Relaxed point defects in CdS (F-43m)

Each is one defect in a periodic cell, named by the atoms that it adds and removes. Nearby atoms may have rearranged, and its site needn't be the most stable one. Unless it was free, the lattice is the bulk crystal's, which may come from another functional.

One interstitial Li atom (Cd64LiS64, charge +1), relaxed in r2SCAN:
129
Lattice="-11.7562 0 11.7562 0 11.7562 11.7562 -11.7562 11.7562 0" pbc="T T T"
Cd -2.944 2.942 0.001
Cd -8.824 8.822 0.135
Cd -2.942 0.006 2.939
Cd -5.879 2.941 2.937
Cd -0.005 2.941 2.938
Cd -2.943 5.876 2.937
Cd -8.809 5.869 2.957
Cd -11.768 8.827 2.956
Cd -5.87 8.81 2.955
Cd -8.826 11.769 2.956
S -4.412 4.407 4.408
S -7.348 7.346 4.411
S -10.287 10.286 4.41
S -13.227 13.224 4.409
Cd -2.941 2.941 5.875
Cd -8.811 2.958 5.868
Cd -11.755 5.884 5.882
Cd -5.879 5.879 5.879
Cd -14.68 8.828 5.867
Cd -8.818 8.819 5.882
Cd -2.959 8.811 5.865
Cd -11.758 11.758 5.878
Cd -5.884 11.755 5.88
Cd -8.828 14.682 5.867
S -7.348 4.409 7.349
S -10.287 7.347 7.349
S -4.411 7.347 7.348
S -13.226 10.286 7.348
S -7.349 10.286 7.348
S -16.175 13.216 7.347
S -10.289 13.224 7.347
S -13.22 16.173 7.346
Cd -8.819 0.141 8.819
Cd -11.769 2.958 8.825
Cd -5.867 2.958 8.81
Cd -14.681 5.87 8.826
Cd -8.818 5.884 8.818
Cd -2.957 5.87 8.81
Cd -17.502 8.822 8.813
Cd -11.754 8.819 8.817
Cd -5.884 8.82 8.817
Cd -0.142 8.821 8.816
Cd -14.681 11.769 8.81
Cd -8.819 11.755 8.816
Cd -2.959 11.77 8.823
Cd -11.77 14.682 8.808
Cd -5.872 14.683 8.823
Cd -8.821 17.506 8.816
S -10.288 4.409 10.287
S -13.225 7.347 10.287
S -7.349 7.348 10.287
S -16.143 10.304 10.305
S -10.288 10.286 10.286
S -4.412 10.287 10.287
S -19.085 13.25 10.307
S -13.228 13.227 10.29
S -7.35 13.225 10.286
S -10.307 16.142 10.303
S -16.165 16.165 10.291
S -13.252 19.086 10.306
Cd -8.826 2.958 11.768
Cd -11.757 5.879 11.756
Cd -5.883 5.884 11.753
Cd -14.681 8.81 11.766
Cd -8.819 8.82 11.752
Cd -2.958 8.829 11.767
Cd -17.626 11.767 11.767
Cd -11.756 11.755 11.752
Cd -5.881 11.759 11.755
Cd -14.696 14.698 11.757
Cd -8.813 14.682 11.764
Cd -11.766 17.628 11.765
S -13.228 4.407 13.224
S -16.176 7.345 13.216
S -10.289 7.347 13.224
S -19.088 10.304 13.25
S -13.229 10.29 13.225
S -7.35 10.287 13.224
S -22.045 13.217 13.217
S -16.163 13.229 13.229
S -10.293 13.227 13.225
S -4.411 13.225 13.225
S -19.102 16.165 13.227
S -13.23 16.163 13.229
S -7.348 16.173 13.216
S -16.166 19.102 13.227
S -13.219 22.044 13.218
S -10.305 19.085 13.251
Cd -8.828 5.87 14.679
Cd -11.771 8.811 14.677
Cd -5.871 8.828 14.679
Cd -14.697 11.76 14.696
Cd -8.812 11.77 14.677
Cd -17.635 14.698 14.696
Cd -11.759 14.699 14.695
Cd -14.697 17.638 14.695
S -10.309 10.306 16.138
S -19.089 19.087 16.142
S -13.221 7.346 16.171
S -16.167 10.29 16.163
S -19.103 13.227 16.165
S -13.231 13.23 16.162
S -7.35 13.217 16.172
S -22.047 16.173 16.173
S -16.164 16.163 16.162
S -10.291 16.164 16.165
S -13.227 19.101 16.165
S -16.175 22.044 16.174
Cd -8.823 8.821 17.496
Cd -11.756 5.885 17.637
Cd -11.768 11.769 17.624
Cd -5.884 11.757 17.636
Cd -14.698 14.699 17.634
Cd -17.628 17.629 17.625
S -13.254 10.306 19.083
S -16.168 13.227 19.1
S -10.307 13.249 19.086
S -19.09 16.143 19.086
S -13.228 16.164 19.101
S -16.143 19.086 19.086
S -22.003 19.151 19.148
S -19.154 21.998 19.149
Li -20.579 20.586 20.571
S -13.221 13.217 22.043
S -16.177 16.174 22.044
S -19.154 19.152 21.996
S -22.001 21.997 21.996
Cd -11.757 11.757 23.509
Cd -17.644 17.643 23.505
